Relaxed structures: P-62m Pd2Si(10-10) on Fd-3m C(110)

2 cells of Pd2Si(10-10) on 5 of C(110), with [0001] along [001]; the film is strained by +1.9% and −2.7% in the plane and +0.7% along its normal. The learned potential PET-MAD placed the film on the substrate, for up to three pairs of terminations. DFT then relaxed up to 6 Å on each side of the interface, with the rest of the substrate held and the rest of the film rigid, and the same atoms of each slab alone.

The interface (110 C, 10 H, 36 Pd and 18 Si atoms), relaxed in r2SCAN+rVV10:
174
Lattice="0 3.5588 0 -12.5823 0 0 0 0 44.8" pbc="T T F"
H -10.067 1.197 7.241
H -7.551 1.197 7.241
H -5.034 1.197 7.241
H -2.518 1.197 7.241
H -0.001 1.197 7.241
H -11.325 3.25 7.241
H -8.808 3.25 7.241
H -6.292 3.25 7.241
H -3.775 3.25 7.241
H -1.259 3.25 7.241
C -10.066 1.797 8.152
C -7.55 1.797 8.152
C -5.033 1.797 8.152
C -2.517 1.797 8.152
C 0 1.797 8.152
C -11.324 2.65 8.152
C -8.808 2.65 8.152
C -6.291 2.65 8.152
C -3.775 2.65 8.152
C -1.258 2.65 8.152
C -11.325 0.003 9.381
C -8.808 0.003 9.381
C -6.292 0.003 9.381
C -3.775 0.003 9.381
C -1.259 0.003 9.381
C -10.066 0.886 9.381
C -7.55 0.886 9.381
C -5.033 0.886 9.381
C -2.517 0.886 9.381
C 0 0.886 9.381
C -10.066 1.778 10.637
C -7.549 1.778 10.637
C -5.033 1.778 10.637
C -2.516 1.778 10.637
C 0 1.778 10.637
C -11.325 2.669 10.636
C -8.808 2.669 10.636
C -6.292 2.669 10.636
C -3.775 2.669 10.636
C -1.259 2.669 10.636
C -11.324 0 11.891
C -8.808 0 11.891
C -6.291 0 11.891
C -3.775 0 11.891
C -1.258 0 11.891
C -10.066 0.89 11.891
C -7.549 0.89 11.891
C -5.033 0.89 11.891
C -2.517 0.89 11.891
C 0 0.89 11.891
C -10.066 1.779 13.149
C -7.549 1.779 13.149
C -5.033 1.779 13.149
C -2.517 1.779 13.149
C 0 1.779 13.149
C -11.324 2.669 13.149
C -8.808 2.669 13.149
C -6.291 2.669 13.149
C -3.775 2.669 13.149
C -1.258 2.669 13.149
C -11.324 0 14.408
C -8.808 0 14.408
C -6.291 0 14.408
C -3.775 0 14.408
C -1.258 0 14.408
C -10.066 0.89 14.408
C -7.549 0.89 14.408
C -5.033 0.89 14.408
C -2.517 0.89 14.408
C 0 0.89 14.408
C -10.066 1.779 15.666
C -7.549 1.779 15.666
C -5.033 1.779 15.666
C -2.517 1.779 15.666
C 0 1.779 15.666
C -11.324 2.669 15.666
C -8.808 2.669 15.666
C -6.291 2.669 15.666
C -3.775 2.669 15.666
C -1.258 2.669 15.666
C -11.324 0 16.924
C -8.808 0 16.924
C -6.291 0 16.924
C -3.775 0 16.924
C -1.258 0 16.924
C -10.066 0.89 16.924
C -7.549 0.89 16.924
C -5.033 0.89 16.924
C -2.517 0.89 16.924
C 0 0.89 16.924
C -10.073 1.78 18.196
C -7.554 1.775 18.17
C -5.033 1.779 18.184
C -2.521 1.79 18.188
C -0.001 1.788 18.175
C -11.329 2.675 18.186
C -8.817 2.659 18.187
C -6.291 2.66 18.174
C -3.775 2.671 18.198
C -1.26 2.678 18.173
C -1.258 0.04 19.414
C -7.547 0.853 19.411
C -5.049 0.883 19.447
C -0.006 0.901 19.429
C -6.296 3.549 19.427
C -11.339 0.009 19.452
C -8.805 0.002 19.463
C -3.783 0.027 19.487
C -10.07 0.861 19.483
C -2.519 0.886 19.462
C -7.54 1.752 20.617
C -0.039 1.817 20.649
C -2.5 1.876 20.642
C -8.794 2.569 20.641
C -6.328 2.633 20.647
C -1.25 2.698 20.619
C -10.07 1.849 20.66
C -5.05 1.793 20.7
C -3.775 2.598 20.662
C -11.344 2.657 20.703
Pd -7.399 0.289 22.192
Pd -1.109 0.602 22.194
Si -11.403 0.091 22.404
Si -5.111 0.801 22.403
Pd -9.585 1.887 22.796
Pd -3.297 2.565 22.797
Pd -6.669 2.131 24.176
Pd -0.378 2.319 24.176
Si -8.37 0.358 24.454
Si -2.079 0.533 24.455
Pd -10.742 0.384 24.741
Pd -4.45 0.508 24.742
Pd -6.873 0.414 26.347
Pd -0.581 0.479 26.347
Si -11.518 2.221 26.278
Pd -9.063 2.189 26.261
Si -5.228 2.23 26.279
Pd -2.771 2.263 26.261
Pd -10.682 0.446 27.78
Pd -4.391 0.446 27.78
Si -8.348 0.448 28.184
Si -2.057 0.448 28.184
Pd -6.487 2.227 28.508
Pd -0.196 2.227 28.508
Pd -9.635 2.227 29.72
Pd -3.344 2.227 29.72
Si -11.494 0.447 30.045
Si -5.203 0.447 30.045
Pd -7.538 0.447 30.445
Pd -1.247 0.447 30.445
Pd -10.019 0.441 31.934
Pd -3.728 0.441 31.934
Pd -12.17 2.215 31.932
Si -8.361 2.224 31.934
Pd -5.879 2.215 31.932
Si -2.07 2.224 31.934
Pd -7.546 0.442 33.434
Pd -1.255 0.442 33.434
Si -11.488 0.448 33.803
Si -5.197 0.448 33.803
Pd -9.681 2.222 34.095
Pd -3.39 2.222 34.095
Pd -6.4 2.221 35.31
Pd -0.109 2.221 35.31
Si -8.234 0.446 35.719
Si -1.943 0.446 35.719
Pd -10.615 0.443 36.056
Pd -4.324 0.443 36.056
Pd -8.868 2.225 37.212
Pd -2.577 2.225 37.212
Si -11.366 2.223 37.491
Si -5.074 2.223 37.491
Pd -6.666 0.444 37.585
Pd -0.375 0.444 37.585

The strained slab of P-62m Pd2Si(10-10) alone (36 Pd and 18 Si atoms), relaxed in r2SCAN+rVV10:
54
Lattice="0 3.5588 0 -12.5823 0 0 0 0 28.8" pbc="T T F"
Pd -7.589 0.429 6.735
Pd -1.298 0.431 6.735
Si -11.53 0.429 7.107
Si -5.239 0.432 7.107
Pd -9.879 2.207 7.287
Pd -3.587 2.211 7.287
Pd -6.411 2.211 8.592
Pd -0.12 2.21 8.593
Si -8.278 0.441 8.909
Si -1.987 0.43 8.909
Pd -10.588 0.429 9.349
Pd -4.297 0.431 9.349
Pd -6.789 0.431 10.797
Pd -0.498 0.431 10.797
Si -11.422 2.209 10.803
Pd -8.931 2.21 10.798
Si -5.131 2.21 10.803
Pd -2.639 2.21 10.798
Pd -10.597 0.43 12.275
Pd -4.306 0.43 12.275
Si -8.262 0.432 12.679
Si -1.971 0.432 12.679
Pd -6.402 2.211 13.004
Pd -0.111 2.211 13.004
Pd -9.55 2.212 14.215
Pd -3.259 2.212 14.215
Si -11.408 0.431 14.54
Si -5.117 0.431 14.54
Pd -7.453 0.431 14.941
Pd -1.162 0.431 14.941
Pd -9.934 0.425 16.429
Pd -3.643 0.425 16.429
Pd -12.085 2.199 16.427
Si -8.275 2.208 16.429
Pd -5.793 2.199 16.427
Si -1.984 2.208 16.429
Pd -7.461 0.426 17.929
Pd -1.17 0.426 17.929
Si -11.403 0.432 18.298
Si -5.112 0.432 18.298
Pd -9.596 2.206 18.59
Pd -3.305 2.206 18.59
Pd -6.314 2.205 19.805
Pd -0.023 2.205 19.805
Si -8.149 0.43 20.214
Si -1.858 0.43 20.214
Pd -10.529 0.427 20.552
Pd -4.238 0.427 20.552
Pd -8.783 2.209 21.707
Pd -2.491 2.209 21.707
Si -11.28 2.207 21.986
Si -4.989 2.207 21.986
Pd -6.581 0.428 22.08
Pd -0.29 0.428 22.08

The interface (110 C, 10 H, 36 Pd and 18 Si atoms), relaxed in r2SCAN+rVV10:
174
Lattice="0 3.5588 0 -12.5823 0 0 0 0 44.8" pbc="T T F"
H -10.067 1.197 7.204
H -7.551 1.197 7.204
H -5.034 1.197 7.204
H -2.518 1.197 7.204
H -0.001 1.197 7.204
H -11.325 3.25 7.205
H -8.808 3.25 7.205
H -6.292 3.25 7.205
H -3.775 3.25 7.205
H -1.259 3.25 7.205
C -10.066 1.797 8.116
C -7.55 1.797 8.116
C -5.033 1.797 8.116
C -2.517 1.797 8.116
C 0 1.797 8.116
C -11.324 2.65 8.116
C -8.808 2.65 8.116
C -6.291 2.65 8.116
C -3.775 2.65 8.116
C -1.258 2.65 8.116
C -11.325 0.003 9.344
C -8.808 0.003 9.344
C -6.292 0.003 9.344
C -3.775 0.003 9.344
C -1.259 0.003 9.344
C -10.066 0.886 9.345
C -7.55 0.886 9.345
C -5.033 0.886 9.345
C -2.517 0.886 9.345
C 0 0.886 9.345
C -10.066 1.778 10.6
C -7.549 1.778 10.6
C -5.033 1.778 10.6
C -2.516 1.778 10.6
C 0 1.778 10.6
C -11.325 2.669 10.6
C -8.808 2.669 10.6
C -6.292 2.669 10.6
C -3.775 2.669 10.6
C -1.259 2.669 10.6
C -11.324 0 11.854
C -8.808 0 11.854
C -6.291 0 11.854
C -3.775 0 11.854
C -1.258 0 11.854
C -10.066 0.89 11.854
C -7.549 0.89 11.854
C -5.033 0.89 11.854
C -2.517 0.89 11.854
C 0 0.89 11.854
C -10.066 1.779 13.113
C -7.549 1.779 13.113
C -5.033 1.779 13.113
C -2.517 1.779 13.113
C 0 1.779 13.113
C -11.324 2.669 13.113
C -8.808 2.669 13.113
C -6.291 2.669 13.113
C -3.775 2.669 13.113
C -1.258 2.669 13.113
C -11.324 0 14.371
C -8.808 0 14.371
C -6.291 0 14.371
C -3.775 0 14.371
C -1.258 0 14.371
C -10.066 0.89 14.371
C -7.549 0.89 14.371
C -5.033 0.89 14.371
C -2.517 0.89 14.371
C 0 0.89 14.371
C -10.066 1.779 15.629
C -7.549 1.779 15.629
C -5.033 1.779 15.629
C -2.517 1.779 15.629
C 0 1.779 15.629
C -11.324 2.669 15.629
C -8.808 2.669 15.629
C -6.291 2.669 15.629
C -3.775 2.669 15.629
C -1.258 2.669 15.629
C -11.324 0 16.887
C -8.808 0 16.887
C -6.291 0 16.887
C -3.775 0 16.887
C -1.258 0 16.887
C -10.066 0.89 16.887
C -7.549 0.89 16.887
C -5.033 0.89 16.887
C -2.517 0.89 16.887
C 0 0.89 16.887
C -10.066 1.777 18.146
C -7.548 1.77 18.137
C -2.518 1.791 18.135
C -8.809 2.658 18.135
C -3.775 2.671 18.145
C -1.257 2.679 18.137
C -12.58 1.792 18.153
C -5.033 1.776 18.158
C -11.325 2.671 18.157
C -6.287 2.655 18.152
C -11.322 0.028 19.443
C -3.764 0.006 19.404
C -1.265 0.042 19.381
C -7.555 0.849 19.381
C -10.055 0.884 19.405
C -5.031 0.862 19.444
C -2.518 0.904 19.387
C -0.004 0.892 19.43
C -8.807 3.546 19.387
C -6.295 3.556 19.429
C -7.569 1.753 20.585
C -5.031 1.834 20.636
C -2.489 1.818 20.612
C -0.019 1.886 20.616
C -11.321 2.617 20.636
C -8.782 2.633 20.612
C -6.313 2.562 20.616
C -1.274 2.696 20.584
C -10.057 1.79 20.655
C -3.766 2.659 20.654
Pd -7.745 0.293 22.163
Pd -1.451 0.598 22.163
Si -3.744 0.163 22.291
Si -10.035 0.732 22.295
Pd -5.587 1.991 22.798
Pd -11.875 2.463 22.798
Pd -8.381 2.14 24.194
Pd -2.09 2.311 24.192
Si -6.714 0.37 24.368
Si -0.423 0.524 24.368
Pd -4.219 0.417 24.62
Pd -10.51 0.477 24.623
Pd -5.962 2.188 25.835
Pd -12.254 2.265 25.835
Si -9.846 2.227 26.212
Si -3.555 2.225 26.211
Pd -8.077 0.408 26.487
Pd -1.787 0.486 26.486
Pd -11.168 0.448 27.75
Pd -4.877 0.448 27.75
Si -6.736 2.227 28.075
Si -0.445 2.227 28.075
Pd -9.071 2.226 28.476
Pd -2.78 2.226 28.476
Si -9.894 0.445 29.964
Pd -7.412 0.436 29.963
Si -3.603 0.445 29.964
Pd -1.121 0.436 29.963
Pd -11.552 2.22 29.964
Pd -5.261 2.22 29.964
Pd -9.07 2.225 31.451
Pd -2.779 2.225 31.451
Si -6.735 2.228 31.855
Si -0.444 2.228 31.855
Pd -11.166 0.448 32.179
Pd -4.875 0.448 32.179
Pd -7.979 0.446 33.329
Pd -1.688 0.446 33.329
Si -9.913 2.233 33.667
Si -3.622 2.233 33.667
Pd -12.218 2.226 34.117
Pd -5.927 2.226 34.117
Pd -8.427 2.226 35.474
Pd -2.136 2.226 35.474
Si -6.786 0.447 35.642
Si -0.495 0.447 35.642
Pd -10.634 0.447 35.672
Pd -4.343 0.447 35.672
Pd -12.338 2.227 37.119
Pd -6.047 2.227 37.119
Si -9.972 2.227 37.368
Si -3.681 2.227 37.368
Pd -8.402 0.447 37.599
Pd -2.111 0.447 37.599

The strained slab of P-62m Pd2Si(10-10) alone (36 Pd and 18 Si atoms), relaxed in r2SCAN+rVV10:
54
Lattice="0 3.5588 0 -12.5823 0 0 0 0 28.8" pbc="T T F"
Pd -8.498 0.435 6.77
Pd -2.207 0.435 6.771
Si -10.069 2.215 7.003
Si -3.777 2.215 7.005
Pd -12.417 2.214 7.231
Pd -6.125 2.214 7.232
Pd -10.706 0.435 8.677
Si -6.869 0.435 8.701
Pd -4.415 0.435 8.68
Si -0.578 0.435 8.701
Pd -8.513 2.215 8.89
Pd -2.222 2.215 8.891
Pd -12.276 2.215 10.228
Pd -5.986 2.215 10.228
Si -9.978 2.22 10.709
Si -3.687 2.218 10.709
Pd -8.032 0.435 11.024
Pd -1.739 0.435 11.025
Pd -11.24 0.436 12.186
Pd -4.949 0.436 12.186
Si -6.807 2.215 12.511
Si -0.516 2.215 12.511
Pd -9.143 2.214 12.911
Pd -2.852 2.214 12.911
Si -9.965 0.433 14.4
Pd -7.483 0.424 14.398
Si -3.674 0.433 14.4
Pd -1.192 0.424 14.398
Pd -11.624 2.208 14.4
Pd -5.333 2.208 14.4
Pd -9.141 2.213 15.886
Pd -2.85 2.213 15.886
Si -6.807 2.216 16.29
Si -0.516 2.216 16.29
Pd -11.237 0.436 16.614
Pd -4.946 0.436 16.614
Pd -8.051 0.434 17.764
Pd -1.759 0.434 17.764
Si -9.985 2.221 18.102
Si -3.694 2.221 18.102
Pd -12.289 2.214 18.552
Pd -5.998 2.214 18.552
Pd -8.498 2.214 19.909
Pd -2.207 2.214 19.909
Pd -10.706 0.435 20.108
Si -6.857 0.435 20.078
Pd -4.414 0.435 20.108
Si -0.566 0.435 20.078
Pd -12.409 2.215 21.554
Pd -6.118 2.215 21.554
Si -10.043 2.215 21.804
Si -3.752 2.215 21.804
Pd -8.473 0.435 22.034
Pd -2.182 0.435 22.034

The interface (110 C, 10 H, 36 Pd and 18 Si atoms), relaxed in r2SCAN+rVV10:
174
Lattice="0 3.5588 0 -12.5823 0 0 0 0 44.8" pbc="T T F"
H -10.067 1.197 7.093
H -7.551 1.197 7.093
H -5.034 1.197 7.093
H -2.518 1.197 7.093
H -0.001 1.197 7.093
H -11.325 3.25 7.093
H -8.808 3.25 7.093
H -6.292 3.25 7.093
H -3.775 3.25 7.093
H -1.259 3.25 7.093
C -10.066 1.797 8.004
C -7.55 1.797 8.004
C -5.033 1.797 8.004
C -2.517 1.797 8.004
C 0 1.797 8.004
C -11.324 2.65 8.004
C -8.808 2.65 8.004
C -6.291 2.65 8.004
C -3.775 2.65 8.004
C -1.258 2.65 8.004
C -11.325 0.003 9.232
C -8.808 0.003 9.232
C -6.292 0.003 9.232
C -3.775 0.003 9.232
C -1.259 0.003 9.232
C -10.066 0.886 9.233
C -7.55 0.886 9.233
C -5.033 0.886 9.233
C -2.517 0.886 9.233
C 0 0.886 9.233
C -10.066 1.778 10.489
C -7.549 1.778 10.489
C -5.033 1.778 10.489
C -2.516 1.778 10.489
C 0 1.778 10.489
C -11.325 2.669 10.488
C -8.808 2.669 10.488
C -6.292 2.669 10.488
C -3.775 2.669 10.488
C -1.259 2.669 10.488
C -11.324 0 11.743
C -8.808 0 11.743
C -6.291 0 11.743
C -3.775 0 11.743
C -1.258 0 11.743
C -10.066 0.89 11.743
C -7.549 0.89 11.743
C -5.033 0.89 11.743
C -2.517 0.89 11.743
C 0 0.89 11.743
C -10.066 1.779 13.001
C -7.549 1.779 13.001
C -5.033 1.779 13.001
C -2.517 1.779 13.001
C 0 1.779 13.001
C -11.324 2.669 13.001
C -8.808 2.669 13.001
C -6.291 2.669 13.001
C -3.775 2.669 13.001
C -1.258 2.669 13.001
C -11.324 0 14.259
C -8.808 0 14.259
C -6.291 0 14.259
C -3.775 0 14.259
C -1.258 0 14.259
C -10.066 0.89 14.259
C -7.549 0.89 14.259
C -5.033 0.89 14.259
C -2.517 0.89 14.259
C 0 0.89 14.259
C -10.066 1.779 15.517
C -7.549 1.779 15.517
C -5.033 1.779 15.517
C -2.517 1.779 15.517
C 0 1.779 15.517
C -11.324 2.669 15.517
C -8.808 2.669 15.517
C -6.291 2.669 15.517
C -3.775 2.669 15.517
C -1.258 2.669 15.517
C -11.324 0 16.776
C -8.808 0 16.776
C -6.291 0 16.776
C -3.775 0 16.776
C -1.258 0 16.776
C -10.066 0.89 16.776
C -7.549 0.89 16.776
C -5.033 0.89 16.776
C -2.517 0.89 16.776
C 0 0.89 16.776
C -10.063 1.794 18.025
C -7.546 1.796 18.04
C -5.029 1.772 18.03
C -2.518 1.765 18.035
C -0.001 1.776 18.039
C -11.322 2.67 18.027
C -8.804 2.682 18.034
C -6.287 2.672 18.038
C -3.776 2.655 18.026
C -1.261 2.653 18.043
C -11.308 0.007 19.276
C -8.817 0.043 19.29
C -6.288 0.031 19.311
C -2.524 0.845 19.292
C -12.576 0.858 19.312
C -10.064 0.915 19.289
C -7.555 0.895 19.325
C -5.022 0.883 19.284
C -3.774 3.538 19.287
C -1.261 3.554 19.328
C -12.571 1.819 20.487
C -10.053 1.833 20.525
C -5.034 1.771 20.529
C -2.532 1.754 20.509
C -7.562 1.902 20.49
C -1.272 2.548 20.493
C -6.277 2.629 20.486
C -3.758 2.62 20.524
C -11.331 2.68 20.524
C -8.824 2.695 20.507
Si -11.471 0.238 22.149
Pd -2.827 0.356 22.184
Pd -9.118 0.535 22.182
Si -5.178 0.655 22.153
Pd -0.622 1.968 22.561
Pd -6.911 2.486 22.559
Pd -10.658 2.172 23.799
Pd -4.368 2.281 23.801
Si -8.391 2.175 24.333
Si -2.1 2.288 24.334
Pd -0.083 0.352 24.702
Pd -6.377 0.543 24.702
Pd -9.654 0.434 25.797
Pd -3.363 0.46 25.798
Si -11.504 2.169 26.097
Si -5.214 2.286 26.097
Pd -7.554 2.249 26.551
Pd -1.262 2.205 26.551
Pd -12.188 0.441 28.005
Pd -5.897 0.441 28.005
Si -8.379 0.451 28.007
Si -2.087 0.451 28.007
Pd -10.037 2.226 28.007
Pd -3.746 2.226 28.007
Pd -7.554 2.231 29.493
Pd -1.263 2.231 29.493
Si -11.511 2.234 29.897
Si -5.22 2.234 29.897
Pd -9.65 0.454 30.221
Pd -3.359 0.454 30.221
Pd -6.508 0.454 31.433
Pd -0.216 0.454 31.433
Si -8.366 2.232 31.758
Si -2.075 2.232 31.758
Pd -10.702 2.232 32.158
Pd -4.41 2.232 32.158
Si -11.527 0.454 33.614
Pd -9.014 0.453 33.572
Si -5.235 0.454 33.614
Pd -2.723 0.453 33.572
Pd -6.891 2.234 33.666
Pd -0.6 2.234 33.666
Pd -10.652 2.232 35.045
Pd -4.361 2.232 35.045
Si -8.346 2.244 35.568
Si -2.055 2.244 35.568
Pd -6.431 0.455 35.868
Pd -0.14 0.455 35.868
Pd -9.825 0.449 37.036
Pd -3.534 0.449 37.036
Si -11.547 2.234 37.293
Si -5.256 2.234 37.293
Pd -7.607 2.231 37.732
Pd -1.315 2.231 37.732

The strained slab of P-62m Pd2Si(10-10) alone (36 Pd and 18 Si atoms), relaxed in r2SCAN+rVV10:
54
Lattice="0 3.5588 0 -12.5823 0 0 0 0 28.8" pbc="T T F"
Pd -6.725 2.226 6.673
Pd -0.433 2.226 6.673
Si -11.405 0.447 6.794
Si -5.114 0.447 6.794
Pd -8.941 0.447 7.108
Pd -2.65 0.447 7.108
Pd -10.69 2.226 8.23
Pd -4.399 2.226 8.23
Si -8.282 2.226 8.574
Si -1.99 2.226 8.574
Pd -6.45 0.447 8.957
Pd -0.159 0.447 8.957
Pd -9.72 0.447 10.184
Pd -3.429 0.447 10.184
Si -11.536 2.226 10.496
Si -5.245 2.226 10.496
Pd -7.589 2.226 10.862
Pd -1.298 2.226 10.862
Pd -12.209 0.441 12.361
Si -8.4 0.45 12.362
Pd -5.918 0.441 12.361
Si -2.109 0.45 12.362
Pd -10.059 2.225 12.362
Pd -3.767 2.225 12.362
Pd -7.576 2.23 13.849
Pd -1.285 2.23 13.849
Si -11.533 2.233 14.253
Si -5.242 2.233 14.253
Pd -9.672 0.453 14.577
Pd -3.381 0.453 14.577
Pd -6.529 0.453 15.788
Pd -0.238 0.453 15.788
Si -8.387 2.231 16.113
Si -2.096 2.231 16.113
Pd -10.723 2.231 16.514
Pd -4.432 2.231 16.514
Pd -9.036 0.452 17.928
Pd -2.744 0.452 17.928
Si -11.548 0.453 17.97
Si -5.257 0.453 17.97
Pd -6.912 2.233 18.022
Pd -0.621 2.233 18.022
Pd -10.674 2.231 19.401
Pd -4.383 2.231 19.401
Si -8.368 2.243 19.924
Si -2.077 2.243 19.924
Pd -6.453 0.454 20.223
Pd -0.161 0.454 20.223
Pd -9.847 0.448 21.392
Pd -3.555 0.448 21.392
Si -11.569 2.233 21.649
Si -5.278 2.233 21.649
Pd -7.628 2.23 22.088
Pd -1.337 2.23 22.088
